Relaxed point defects in Dy2O3 (Ia-3)

Each is one defect in a periodic cell, named by the atoms that it adds and removes. Nearby atoms may have rearranged, and its site needn't be the most stable one. Unless it was free, the lattice is the bulk crystal's, which may come from another functional.

Mo in place of one Dy atom (Dy63MoO96, charge +2, atomic moments summing to 0.9 μB), relaxed in r2SCAN:
160
Lattice="-10.5978 -10.5978 0 -10.5978 0 -10.5978 0 -10.5978 -10.5978" pbc="T T T"
O -12.018 -11.966 -20.142
O -14.845 -14.409 -19.821
O -17.279 -17.018 -19.7
Dy -13.585 -15.897 -18.544
Dy -12.888 -10.598 -18.546
Dy -15.893 -13.247 -18.205
Dy -10.588 -7.933 -18.224
O -9.048 -9.665 -17.536
O -17.263 -14.863 -17.399
O -14.508 -11.647 -17.396
O -16.977 -19.813 -17.331
O -14.878 -17.425 -17.259
O -11.629 -12.101 -17.266
O -19.696 -17.31 -16.959
O -14.396 -14.537 -16.936
O -12.018 -9.229 -16.95
Dy -15.859 -21.167 -15.88
Dy -13.239 -18.21 -15.894
Dy -15.894 -15.888 -15.887
Dy -18.548 -13.59 -15.901
Dy -13.245 -12.914 -15.899
Dy -10.589 -10.637 -15.89
Dy -7.916 -8.295 -15.898
Dy -10.592 -5.303 -15.895
O -14.418 -19.843 -14.876
O -17.392 -17.282 -14.859
O -9.071 -11.97 -14.853
O -14.385 -9.225 -14.856
O -12.087 -14.525 -14.845
O -9.536 -9.099 -14.58
O -11.644 -17.403 -14.521
O -16.943 -14.404 -14.524
O -14.832 -12.094 -14.518
O -11.644 -6.796 -14.533
O -14.524 -16.954 -14.397
O -19.824 -14.857 -14.403
O -9.215 -14.849 -14.413
O -11.942 -11.628 -14.414
O -6.659 -9.558 -14.422
Dy -15.892 -18.542 -13.577
Dy -10.595 -13.25 -13.579
Dy -13.581 -10.586 -13.257
Dy -18.209 -15.897 -13.247
Dy -12.907 -15.897 -13.247
Dy -8.279 -10.596 -13.236
Dy -2.983 -10.61 -13.237
Dy -12.903 -5.299 -13.247
Dy -10.595 -18.543 -12.915
Dy -15.892 -13.251 -12.918
Dy -5.297 -13.252 -12.894
Dy -10.594 -7.945 -12.918
O -11.942 -20.165 -12.08
O -9.215 -16.944 -12.082
O -14.524 -14.84 -12.098
O -17.257 -11.638 -12.073
O -6.662 -11.638 -12.093
O -11.972 -9.545 -12.099
O -9.226 -6.339 -12.092
O -11.644 -14.39 -11.973
O -9.549 -12.086 -11.974
O -14.871 -9.105 -11.962
O -4.234 -9.101 -11.976
O -6.345 -6.792 -11.971
O -11.643 -3.802 -11.962
O -20.134 -12.097 -11.915
O -9.101 -9.218 -11.657
O -12.086 -17.268 -11.649
O -17.392 -14.512 -11.635
O -6.789 -14.532 -11.639
O -14.418 -11.95 -11.618
O -3.787 -11.971 -11.639
O -12.086 -6.67 -11.64
Dy -10.588 -21.156 -10.604
Dy -8 -18.178 -10.611
Dy -15.894 -15.906 -10.607
Dy -10.609 -15.877 -10.599
Dy -13.239 -13.583 -10.6
Dy -18.513 -12.901 -10.596
Dy -7.946 -12.902 -10.594
Dy -15.859 -10.626 -10.615
Dy -10.597 -10.592 -10.597
Dy -5.293 -10.595 -10.59
Dy -13.245 -8.281 -10.599
Dy -2.647 -8.282 -10.596
Dy -7.95 -7.605 -10.594
Dy -15.891 -5.307 -10.592
Dy -10.592 -5.295 -10.599
Dy -13.237 -2.988 -10.591
O -9.098 -14.524 -9.552
O -12.101 -11.961 -9.556
O -6.789 -9.222 -9.555
O -3.798 -6.659 -9.559
O -14.409 -6.682 -9.532
O -9.098 -3.885 -9.535
O -17.671 -9.39 -9.302
O -9.57 -17.374 -9.238
O -14.878 -14.368 -9.236
O -6.337 -12.093 -9.226
O -16.977 -11.98 -9.164
O -11.664 -9.103 -9.221
O -1.031 -9.094 -9.228
O -9.55 -6.783 -9.221
O -11.98 -14.838 -9.11
O -9.226 -11.64 -9.104
O -14.573 -9.547 -9.103
O -3.91 -9.549 -9.098
O -6.665 -6.332 -9.095
O -11.957 -4.243 -9.075
O -9.047 -0.933 -8.959
Dy -10.597 -13.241 -8.289
Dy -5.295 -7.949 -8.289
Dy -10.589 -2.665 -8.27
Dy -15.885 -7.944 -8.246
Dy -2.987 -5.299 -7.95
Dy -8.287 -15.895 -7.949
Mo -18.226 -10.598 -7.948
Dy -12.918 -10.598 -7.949
Dy -7.603 -10.598 -7.948
Dy -8.287 -5.301 -7.947
Dy -5.287 -2.654 -7.651
Dy -10.597 -7.955 -7.608
O -14.573 -11.649 -6.794
O -9.226 -9.556 -6.793
O -11.98 -6.358 -6.787
O -1.359 -6.355 -6.823
O -6.681 -4.177 -6.794
O -9.55 -14.413 -6.676
O -11.664 -12.092 -6.676
O -6.337 -9.103 -6.671
O -4.247 -6.787 -6.674
O -9.57 -3.822 -6.658
O -7.073 -1.207 -6.595
O -3.811 -3.916 -6.365
O -6.789 -11.973 -6.342
O -12.101 -9.235 -6.341
O -9.098 -6.672 -6.345
Dy -13.245 -12.915 -5.298
Dy -10.597 -10.603 -5.299
Dy -5.293 -10.6 -5.307
Dy -7.946 -8.293 -5.302
Dy -2.639 -7.609 -5.306
Dy -10.609 -5.319 -5.297
Dy -5.293 -5.291 -5.305
Dy -8 -3.017 -5.286
O -6.789 -6.663 -4.258
O -1.488 -3.927 -4.257
O -9.101 -11.977 -4.24
O -9.549 -9.11 -3.922
O -6.353 -3.781 -3.938
O -4.273 -1.492 -3.935
O -11.972 -11.65 -3.798
O -6.662 -9.557 -3.804
O -3.923 -6.335 -3.818
Dy -10.594 -13.25 -2.979
Dy -5.297 -7.944 -3.003
Dy -8.279 -10.6 -2.661
Dy -7.595 -5.299 -2.649
O -3.923 -4.263 -1.481
O -6.354 -6.817 -1.361
O -9.071 -9.226 -1.043

Mo in place of one Dy atom (Dy31MoO48, charge +3), loosely relaxed in HSE06:
80
Lattice="0 0 -10.5978 0 10.5978 0 10.5978 0 0" pbc="T T T"
Dy 2.683 8.308 -10.597
O 6.773 3.929 -9.535
O 1.486 6.748 -9.52
O 9.193 9.235 -9.542
O 3.562 1.185 -9.275
O 9.536 1.501 -9.232
O 1.025 3.853 -9.239
O 6.305 6.831 -9.231
O 6.643 1.061 -9.111
O 3.911 4.181 -9.111
O 9.209 6.37 -9.084
O 4.163 9.298 -9.095
O 1.607 9.751 -8.893
Dy 5.324 2.673 -8.272
Dy 10.577 7.915 -8.26
Mo 3.006 0.001 -7.951
Dy 8.305 0 -7.951
Dy 2.307 5.299 -7.951
Dy 7.599 5.299 -7.95
Dy 10.578 2.682 -7.643
Dy 5.324 7.925 -7.631
O 1.607 0.85 -7.011
O 4.162 1.298 -6.807
O 9.21 4.228 -6.816
O 3.911 6.417 -6.79
O 6.642 9.537 -6.791
O 6.304 3.766 -6.67
O 1.024 6.746 -6.663
O 9.535 9.097 -6.669
O 3.558 9.411 -6.629
O 9.193 1.363 -6.36
O 1.486 3.851 -6.381
O 6.773 6.669 -6.366
Dy 5.366 0.015 -5.273
Dy 2.682 2.291 -5.306
Dy 7.964 2.984 -5.304
Dy 5.294 5.307 -5.294
Dy 10.585 5.269 -5.292
Dy 2.581 7.565 -5.282
Dy 7.949 8.266 -5.298
Dy 10.586 10.535 -5.276
O 6.787 1.352 -4.286
O 3.798 3.9 -4.275
O 9.122 6.67 -4.247
O 1.516 9.212 -4.236
O 1.077 1.487 -3.999
O 9.538 3.797 -3.93
O 4.234 6.801 -3.933
O 6.34 9.117 -3.928
O 3.947 1.035 -3.849
O 6.669 4.242 -3.823
O 1.383 6.34 -3.827
O 9.246 9.553 -3.816
Dy 5.298 2.662 -2.995
Dy 0.004 7.933 -2.968
Dy 2.333 0.001 -2.652
Dy 7.62 0 -2.651
Dy 3.001 5.299 -2.652
Dy 8.281 5.299 -2.652
Dy 0.004 2.665 -2.335
Dy 5.298 7.936 -2.308
O 9.246 1.045 -1.487
O 1.383 4.259 -1.475
O 6.669 6.357 -1.48
O 3.947 9.563 -1.455
O 6.339 1.482 -1.375
O 4.234 3.798 -1.371
O 9.538 6.801 -1.373
O 1.076 9.111 -1.305
O 1.517 1.387 -1.068
O 9.123 3.928 -1.056
O 3.798 6.698 -1.029
O 6.788 9.245 -1.018
Dy 10.588 0.063 -0.026
Dy 7.949 2.332 -0.006
Dy 2.582 3.033 -0.021
Dy 5.294 5.291 -0.01
Dy 10.585 5.329 -0.011
Dy 7.964 7.615 0
Dy 5.365 10.583 -0.03

Mo in place of one Dy atom (Dy31MoO48, charge +2, atomic moments summing to 0.9 μB), loosely relaxed in HSE06:
80
Lattice="0 0 -10.5978 0 10.5978 0 10.5978 0 0" pbc="T T T"
Dy 7.964 7.604 -10.593
Dy 2.682 8.304 -10.594
O 6.783 3.921 -9.536
O 1.494 6.719 -9.532
O 9.172 9.232 -9.546
O 3.527 1.196 -9.291
O 9.539 1.492 -9.221
O 1.028 3.833 -9.23
O 6.318 6.812 -9.225
O 4.22 9.222 -9.154
O 6.637 1.052 -9.108
O 3.913 4.182 -9.102
O 9.22 6.365 -9.089
O 1.557 9.669 -8.958
Dy 5.312 2.652 -8.254
Dy 0.002 7.935 -8.274
Dy 2.302 5.296 -7.949
Dy 7.606 5.296 -7.948
Mo 2.969 10.595 -7.949
Dy 8.299 10.594 -7.949
Dy 0.003 2.656 -7.624
Dy 5.309 7.939 -7.644
O 1.557 0.924 -6.941
O 9.22 4.226 -6.807
O 3.913 6.407 -6.794
O 6.636 9.538 -6.791
O 4.22 1.367 -6.745
O 6.318 3.779 -6.672
O 1.028 6.759 -6.668
O 9.539 9.099 -6.677
O 3.525 9.393 -6.609
O 9.172 1.359 -6.352
O 1.494 3.874 -6.366
O 6.782 6.67 -6.36
Dy 5.343 0.029 -5.288
Dy 2.681 2.287 -5.306
Dy 7.965 2.987 -5.304
Dy 5.302 5.312 -5.295
Dy 10.591 5.275 -5.297
Dy 2.589 7.573 -5.292
Dy 7.949 8.275 -5.3
Dy 0.003 10.547 -5.291
O 6.785 1.355 -4.285
O 3.811 3.91 -4.267
O 9.118 6.671 -4.248
O 1.514 9.21 -4.238
O 1.066 1.482 -3.979
O 9.546 3.796 -3.928
O 4.237 6.806 -3.935
O 6.341 9.11 -3.926
O 3.94 1.033 -3.831
O 6.675 4.244 -3.818
O 1.384 6.34 -3.823
O 9.245 9.555 -3.816
Dy 5.301 2.655 -2.996
Dy 0.003 7.938 -2.975
Dy 3.003 5.294 -2.65
Dy 8.291 5.296 -2.65
Dy 2.32 10.595 -2.65
Dy 7.612 10.595 -2.65
Dy 0.003 2.652 -2.326
Dy 5.301 7.935 -2.304
O 9.244 1.036 -1.483
O 1.384 4.25 -1.476
O 6.675 6.346 -1.48
O 3.941 9.557 -1.47
O 6.341 1.482 -1.374
O 4.237 3.785 -1.365
O 9.545 6.796 -1.372
O 1.065 9.109 -1.321
O 1.514 1.382 -1.061
O 9.119 3.92 -1.052
O 3.811 6.68 -1.034
O 6.786 9.236 -1.015
Dy 0.005 0.043 -0.008
Dy 7.948 2.316 0
Dy 2.589 3.018 -0.008
Dy 5.301 5.279 -0.004
Dy 10.59 5.318 -0.003
Dy 5.343 10.562 -0.013

Mo in place of one Dy atom (Dy31MoO48, charge +1, atomic moments summing to 1.9 μB), loosely relaxed in HSE06:
80
Lattice="0 0 -10.5978 0 10.5978 0 10.5978 0 0" pbc="T T T"
Dy 0.014 0.035 -10.595
Dy 2.619 2.996 -10.592
Dy 7.957 7.61 -10.594
Dy 2.672 8.319 -10.58
Dy 5.306 10.59 -10.589
O 6.782 3.925 -9.549
O 1.494 6.71 -9.539
O 9.156 9.234 -9.549
O 3.645 1.258 -9.386
O 9.543 1.497 -9.223
O 1.038 3.824 -9.229
O 6.322 6.811 -9.225
O 4.224 9.199 -9.165
O 6.656 1.054 -9.109
O 3.916 4.216 -9.106
O 9.221 6.364 -9.096
O 1.498 9.652 -8.996
Dy 5.292 2.639 -8.275
Dy 0.012 7.952 -8.283
Mo 2.976 0 -7.951
Dy 8.299 0.001 -7.951
Dy 2.303 5.3 -7.951
Dy 7.6 5.298 -7.951
Dy 0.011 2.646 -7.619
Dy 5.29 7.958 -7.626
O 1.497 0.948 -6.905
O 9.221 4.235 -6.804
O 3.917 6.38 -6.794
O 6.656 9.544 -6.793
O 4.224 1.4 -6.736
O 6.321 3.787 -6.676
O 1.036 6.775 -6.672
O 9.542 9.101 -6.679
O 3.644 9.341 -6.515
O 9.156 1.364 -6.352
O 1.495 3.888 -6.364
O 6.783 6.673 -6.354
Dy 5.306 0.01 -5.313
Dy 2.671 2.278 -5.321
Dy 7.956 2.988 -5.309
Dy 0 5.284 -5.3
Dy 5.298 5.309 -5.299
Dy 2.619 7.602 -5.31
Dy 7.946 8.286 -5.3
Dy 0.014 10.562 -5.308
O 6.78 1.362 -4.28
O 3.807 3.912 -4.268
O 9.117 6.674 -4.252
O 1.502 9.213 -4.236
O 1.056 1.486 -3.97
O 9.545 3.803 -3.931
O 4.242 6.808 -3.935
O 6.337 9.109 -3.927
O 3.929 1.036 -3.829
O 6.676 4.248 -3.817
O 1.384 6.347 -3.823
O 9.237 9.556 -3.818
Dy 5.297 2.651 -3.005
Dy 0.003 7.944 -2.982
Dy 2.31 0.001 -2.652
Dy 2.999 5.298 -2.652
Dy 8.294 5.3 -2.652
Dy 7.602 10.597 -2.651
Dy 0.004 2.655 -2.322
Dy 5.299 7.946 -2.299
O 9.237 1.043 -1.486
O 1.384 4.252 -1.48
O 6.675 6.349 -1.485
O 3.929 9.561 -1.474
O 6.338 1.49 -1.377
O 4.242 3.791 -1.368
O 9.546 6.795 -1.373
O 1.057 9.111 -1.333
O 1.501 1.385 -1.067
O 9.116 3.923 -1.053
O 3.806 6.687 -1.037
O 6.779 9.236 -1.023
Dy 7.947 2.312 -0.002
Dy 5.297 5.29 -0.003
Dy 10.596 5.313 -0.003

Mo in place of one Dy atom (Dy31MoO48, atomic moments summing to 2.8 μB), relaxed in HSE06:
80
Lattice="0 0 -10.5978 0 10.5978 0 10.5978 0 0" pbc="T T T"
Dy 0.037 0.023 -10.576
Dy 5.28 0.024 -10.586
Dy 7.949 7.612 -10.591
Dy 2.662 8.331 -10.571
O 6.783 3.927 -9.555
O 1.494 6.693 -9.551
O 9.139 9.234 -9.552
O 3.723 1.358 -9.548
O 9.55 1.494 -9.22
O 1.033 3.82 -9.226
O 6.32 6.81 -9.22
O 4.242 9.196 -9.159
O 6.67 1.053 -9.111
O 3.912 4.245 -9.108
O 9.217 6.361 -9.1
O 1.46 9.595 -9.07
Dy 5.278 2.633 -8.306
Dy 0.028 7.968 -8.296
Dy 8.299 0 -7.95
Dy 2.294 5.3 -7.951
Dy 7.596 5.299 -7.95
Mo 3.047 10.597 -7.951
Dy 0.028 2.629 -7.606
Dy 5.276 7.964 -7.596
O 1.46 1.004 -6.832
O 9.218 4.237 -6.801
O 3.913 6.352 -6.791
O 6.669 9.544 -6.79
O 4.241 1.403 -6.743
O 6.32 3.788 -6.681
O 1.032 6.779 -6.675
O 9.55 9.104 -6.682
O 1.495 3.905 -6.352
O 3.721 9.241 -6.354
O 9.139 1.364 -6.35
O 6.783 6.672 -6.347
Dy 2.661 2.267 -5.33
Dy 7.949 2.986 -5.312
Dy 5.295 5.299 -5.301
Dy 10.592 5.289 -5.303
Dy 2.631 7.598 -5.303
Dy 7.953 8.294 -5.3
Dy 0.036 10.574 -5.325
Dy 5.28 10.575 -5.316
O 6.78 1.366 -4.271
O 3.807 3.913 -4.267
O 9.108 6.673 -4.252
O 1.488 9.21 -4.228
O 1.053 1.489 -3.953
O 9.54 3.803 -3.931
O 4.248 6.793 -3.924
O 6.344 9.101 -3.925
O 3.923 1.038 -3.825
O 6.673 4.249 -3.815
O 1.366 6.337 -3.807
O 9.229 9.554 -3.818
Dy 5.295 2.647 -3.009
Dy 10.595 7.949 -2.987
Dy 2.301 0.001 -2.652
Dy 7.601 0.001 -2.652
Dy 2.995 5.298 -2.651
Dy 8.29 5.299 -2.652
Dy 10.596 2.65 -2.317
Dy 5.297 7.951 -2.295
O 9.229 1.045 -1.485
O 1.365 4.262 -1.497
O 6.673 6.348 -1.487
O 3.923 9.559 -1.478
O 6.344 1.498 -1.379
O 4.248 3.806 -1.379
O 9.54 6.795 -1.373
O 1.053 9.108 -1.35
O 1.487 1.388 -1.075
O 9.107 3.925 -1.052
O 3.807 6.686 -1.038
O 6.781 9.233 -1.034
Dy 7.952 2.305 -0.002
Dy 2.632 3 0
Dy 5.292 5.298 -0.002
Dy 10.592 5.309 -0.001

Mo in place of one Dy atom (Dy31MoO48, charge -1, atomic moments summing to 1.9 μB), relaxed in HSE06:
80
Lattice="0 0 -10.5978 0 10.5978 0 10.5978 0 0" pbc="T T T"
Dy 0.015 0.04 -10.596
Dy 5.29 5.312 -10.596
Dy 10.588 5.318 -10.589
Dy 7.964 7.615 -10.583
Dy 2.663 8.327 -10.567
Dy 5.278 0.016 -10.549
O 3.988 1.562 -9.854
O 6.772 3.923 -9.562
O 1.488 6.711 -9.544
O 9.145 9.235 -9.547
O 9.545 1.504 -9.228
O 1.029 3.827 -9.232
O 6.337 6.814 -9.223
O 6.694 1.035 -9.093
O 3.903 4.291 -9.112
O 9.221 6.352 -9.092
O 4.146 9.152 -9.094
O 1.413 9.665 -9.084
Dy 5.228 2.587 -8.334
Dy 0.072 8.007 -8.246
Dy 2.28 5.297 -7.953
Dy 7.591 5.287 -7.953
Dy 8.308 0 -7.943
Mo 2.751 10.241 -7.662
Dy 0.013 2.634 -7.614
Dy 5.294 7.963 -7.584
O 1.402 1.009 -6.867
O 9.209 4.23 -6.8
O 3.895 6.36 -6.801
O 6.7 9.547 -6.79
O 4.174 1.36 -6.732
O 6.313 3.785 -6.677
O 0.975 6.701 -6.679
O 9.514 9.084 -6.672
O 1.489 3.885 -6.351
O 9.142 1.357 -6.348
O 6.784 6.663 -6.346
O 3.909 9.2 -6.247
Dy 2.573 7.656 -5.389
Dy 0.086 10.512 -5.364
Dy 5.328 0.022 -5.325
Dy 2.669 2.265 -5.335
Dy 7.944 2.984 -5.318
Dy 5.276 5.304 -5.312
Dy 10.591 5.271 -5.291
Dy 7.95 8.288 -5.288
O 3.8 3.912 -4.284
O 6.806 1.386 -4.248
O 9.106 6.662 -4.24
O 1.506 9.211 -4.167
O 1.065 1.474 -3.965
O 9.524 3.792 -3.925
O 4.25 6.804 -3.939
O 6.359 9.118 -3.921
O 3.941 1.049 -3.81
O 6.667 4.259 -3.816
O 1.361 6.358 -3.834
O 9.245 9.533 -3.817
Dy 5.303 2.653 -2.991
Dy 0.005 7.95 -2.976
Dy 3 5.333 -2.686
Dy 2.319 0.012 -2.635
Dy 8.285 5.298 -2.648
Dy 7.615 10.594 -2.647
Dy 0.004 2.654 -2.326
Dy 5.301 7.958 -2.308
O 9.236 1.054 -1.492
O 1.355 4.295 -1.533
O 6.675 6.351 -1.488
O 3.93 9.546 -1.463
O 6.373 1.486 -1.388
O 4.26 3.871 -1.421
O 9.543 6.793 -1.368
O 1.048 9.117 -1.333
O 1.48 1.409 -1.079
O 6.81 9.216 -1.053
O 9.107 3.926 -1.048
O 3.801 6.705 -1.043
Dy 7.938 2.306 0.001
Dy 2.66 3.04 -0.04

Mo in place of one Dy atom (Dy31MoO48, charge -2, atomic moments summing to 2.8 μB), loosely relaxed in HSE06:
80
Lattice="0 0 -10.5978 0 10.5978 0 10.5978 0 0" pbc="T T T"
Dy 5.281 5.334 -10.592
Dy 10.582 5.313 -10.592
Dy 7.959 7.611 -10.58
Dy 2.623 8.327 -10.587
Dy 5.265 0.02 -10.527
O 3.994 1.567 -9.807
O 6.792 3.956 -9.573
O 1.479 6.694 -9.565
O 9.107 9.236 -9.562
O 9.541 1.507 -9.245
O 1.033 3.813 -9.235
O 6.338 6.827 -9.211
O 1.315 9.669 -9.237
O 6.698 1.049 -9.09
O 3.905 4.313 -9.119
O 9.225 6.345 -9.111
O 4.12 9.098 -9.1
Dy 5.259 2.637 -8.322
Dy 0.091 8.03 -8.233
Dy 2.272 5.295 -7.959
Dy 8.303 10.59 -7.955
Dy 7.611 5.308 -7.945
Mo 2.656 10.003 -7.693
Dy 0.047 2.589 -7.614
Dy 5.28 7.97 -7.555
O 1.435 0.964 -6.831
O 9.242 4.209 -6.815
O 3.892 6.335 -6.794
O 6.695 9.563 -6.798
O 6.396 3.854 -6.691
O 0.951 6.654 -6.694
O 9.49 9.078 -6.675
O 4.441 1.699 -6.536
O 9.145 1.348 -6.36
O 1.502 3.865 -6.358
O 6.774 6.683 -6.334
O 3.962 9.192 -6.147
Dy 2.557 7.652 -5.404
Dy 0.105 10.493 -5.375
Dy 5.328 0.066 -5.338
Dy 2.701 2.261 -5.346
Dy 7.952 2.978 -5.324
Dy 0.001 5.252 -5.304
Dy 5.273 5.29 -5.313
Dy 7.94 8.296 -5.286
O 3.791 3.921 -4.251
O 9.095 6.648 -4.257
O 6.831 1.395 -4.217
O 1.498 9.192 -4.167
O 1.057 1.464 -3.954
O 9.52 3.789 -3.932
O 4.264 6.792 -3.93
O 6.369 9.128 -3.909
O 3.939 1.044 -3.775
O 6.664 4.255 -3.817
O 1.358 6.336 -3.836
O 9.237 9.523 -3.808
Dy 5.299 2.652 -2.988
Dy 10.596 7.935 -2.997
Dy 2.306 0.006 -2.65
Dy 3.001 5.333 -2.681
Dy 8.278 5.297 -2.654
Dy 7.605 10.596 -2.646
Dy 0.002 2.651 -2.339
Dy 5.29 7.971 -2.313
O 9.207 1.087 -1.52
O 1.355 4.286 -1.532
O 6.668 6.357 -1.497
O 3.918 9.556 -1.45
O 6.346 1.484 -1.37
O 4.267 3.868 -1.407
O 9.537 6.789 -1.379
O 1.022 9.106 -1.384
O 1.475 1.405 -1.084
O 9.099 3.931 -1.057
O 3.796 6.709 -1.05
O 6.797 9.219 -1.038
Dy 10.574 0.024 -0.042
Dy 7.929 2.316 -0.004
Dy 2.665 3.025 -0.03

Mo in place of one Dy atom (Dy31MoO48, charge -3, atomic moments summing to 2 μB), relaxed in HSE06:
80
Lattice="0 0 -10.5978 0 10.5978 0 10.5978 0 0" pbc="T T T"
Dy 5.284 5.337 -10.593
Dy 10.564 5.313 -10.586
Dy 7.963 7.609 -10.564
Dy 5.265 0.028 -10.528
Dy 2.638 8.345 -10.518
O 4.005 1.595 -9.822
O 6.79 3.957 -9.571
O 1.446 6.675 -9.63
O 9.117 9.236 -9.561
O 9.537 1.51 -9.253
O 1.033 3.813 -9.238
O 6.324 6.821 -9.205
O 1.329 9.748 -9.247
O 6.701 1.064 -9.092
O 3.9 4.326 -9.127
O 9.199 6.32 -9.124
O 4.209 9.163 -9.131
Dy 5.258 2.643 -8.323
Dy 0.176 8.071 -8.2
Dy 2.266 5.325 -7.973
Dy 8.298 10.587 -7.955
Dy 7.604 5.315 -7.938
Mo 2.621 9.898 -7.654
Dy 0.048 2.585 -7.616
Dy 5.22 7.966 -7.556
O 1.437 0.997 -6.827
O 9.236 4.204 -6.809
O 3.899 6.257 -6.757
O 6.681 9.559 -6.807
O 6.397 3.851 -6.686
O 0.899 6.621 -6.703
O 9.461 9.071 -6.683
O 4.448 1.705 -6.535
O 9.143 1.343 -6.374
O 1.503 3.871 -6.363
O 6.765 6.686 -6.331
O 3.974 9.188 -6.101
Dy 2.52 7.678 -5.477
Dy 2.697 2.262 -5.353
Dy 0.154 10.455 -5.426
Dy 5.336 0.071 -5.343
Dy 7.954 2.971 -5.333
Dy 0 5.235 -5.296
Dy 5.274 5.299 -5.294
Dy 7.933 8.294 -5.291
O 9.091 6.639 -4.258
O 6.836 1.394 -4.217
O 3.79 3.923 -4.238
O 1.499 9.18 -4.137
O 1.068 1.457 -3.957
O 9.513 3.776 -3.931
O 4.284 6.786 -3.903
O 6.37 9.132 -3.905
O 3.944 1.043 -3.776
O 6.671 4.239 -3.806
O 1.352 6.332 -3.846
O 9.237 9.506 -3.805
Dy 5.297 2.651 -2.987
Dy 0 7.935 -2.989
Dy 8.274 5.296 -2.656
Dy 3.001 5.351 -2.683
Dy 7.614 10.591 -2.653
Dy 2.309 10.596 -2.644
Dy 0.011 2.645 -2.347
Dy 5.287 7.978 -2.303
O 9.209 1.093 -1.531
O 1.352 4.284 -1.54
O 6.669 6.359 -1.493
O 6.363 1.496 -1.38
O 4.265 3.877 -1.409
O 9.524 6.785 -1.378
O 1.027 9.101 -1.369
O 3.919 9.562 -1.447
O 1.475 1.409 -1.089
O 9.091 3.925 -1.074
O 3.804 6.719 -1.028
O 6.807 9.227 -1.037
Dy 10.568 0.018 -0.051
Dy 7.933 2.32 -0.007
Dy 2.659 3.034 -0.036

W in place of one Dy atom (Dy31O48W, charge +3), loosely relaxed in r2SCAN:
80
Lattice="0 0 -10.5978 0 10.5978 0 10.5978 0 0" pbc="T T T"
Dy 7.923 2.295 -10.581
Dy 2.673 3.01 -10.54
O 9.295 9.362 -9.839
O 3.83 1.38 -9.562
O 6.82 3.912 -9.569
O 1.486 6.739 -9.559
O 9.839 1.304 -9.366
O 1.232 9.838 -9.299
O 1.037 3.833 -9.22
O 6.346 6.811 -9.246
O 4.167 9.103 -9.235
O 6.738 1.041 -9.113
O 3.919 4.248 -9.103
O 9.231 6.431 -9.105
Dy 5.322 2.663 -8.284
Dy 0.019 7.925 -8.302
Dy 3.007 0.058 -7.926
Dy 2.315 5.324 -7.936
Dy 7.61 5.321 -7.945
Dy 8.3 10.576 -7.929
Dy 0.061 2.674 -7.589
Dy 5.275 7.941 -7.615
O 1.38 1.037 -6.767
O 9.241 4.25 -6.815
O 3.912 6.357 -6.781
O 6.683 9.564 -6.825
O 4.247 1.496 -6.681
O 6.356 3.817 -6.687
O 1.032 6.821 -6.687
O 9.554 9.11 -6.741
O 9.102 1.365 -6.436
O 1.496 3.92 -6.352
O 6.779 6.683 -6.36
O 3.786 9.242 -6.349
Dy 5.298 -0.001 -5.301
Dy 10.596 0.001 -5.302
Dy 2.662 2.316 -5.276
Dy 7.94 2.985 -5.325
Dy 5.298 5.298 -5.302
Dy 10.596 5.298 -5.302
Dy 2.655 7.613 -5.278
Dy 7.932 8.281 -5.326
O 6.81 1.355 -4.254
O 9.1 6.678 -4.251
O 3.816 3.914 -4.243
O 1.492 9.232 -4.169
O 1.041 1.487 -3.86
O 9.563 3.776 -3.916
O 4.239 6.78 -3.916
O 6.348 9.101 -3.922
O 3.913 1.033 -3.779
O 6.683 4.24 -3.822
O 1.353 6.347 -3.789
O 9.216 9.56 -3.837
Dy 5.321 2.657 -2.989
Dy 10.536 7.924 -3.01
Dy 2.297 0.019 -2.677
Dy 2.984 5.276 -2.658
Dy 8.28 5.273 -2.666
Dy 7.589 10.538 -2.676
Dy 10.574 2.674 -2.301
Dy 5.273 7.934 -2.318
O 1.364 4.165 -1.498
O 6.677 6.349 -1.5
O 3.857 9.557 -1.489
O 6.428 1.495 -1.369
O 4.249 3.786 -1.358
O 9.558 6.764 -1.383
O 9.362 0.757 -1.306
O 0.76 9.296 -1.235
O 9.109 3.858 -1.043
O 3.776 6.684 -1.035
O 6.764 9.217 -1.041
O 1.3 1.233 -0.761
Dy 7.924 7.589 -0.063
Dy 5.298 -0.001 -0.003
W 10.594 0.001 -0.002
Dy 5.298 5.299 -0.003
Dy 10.597 5.299 -0.003
Dy 2.673 8.299 -0.022
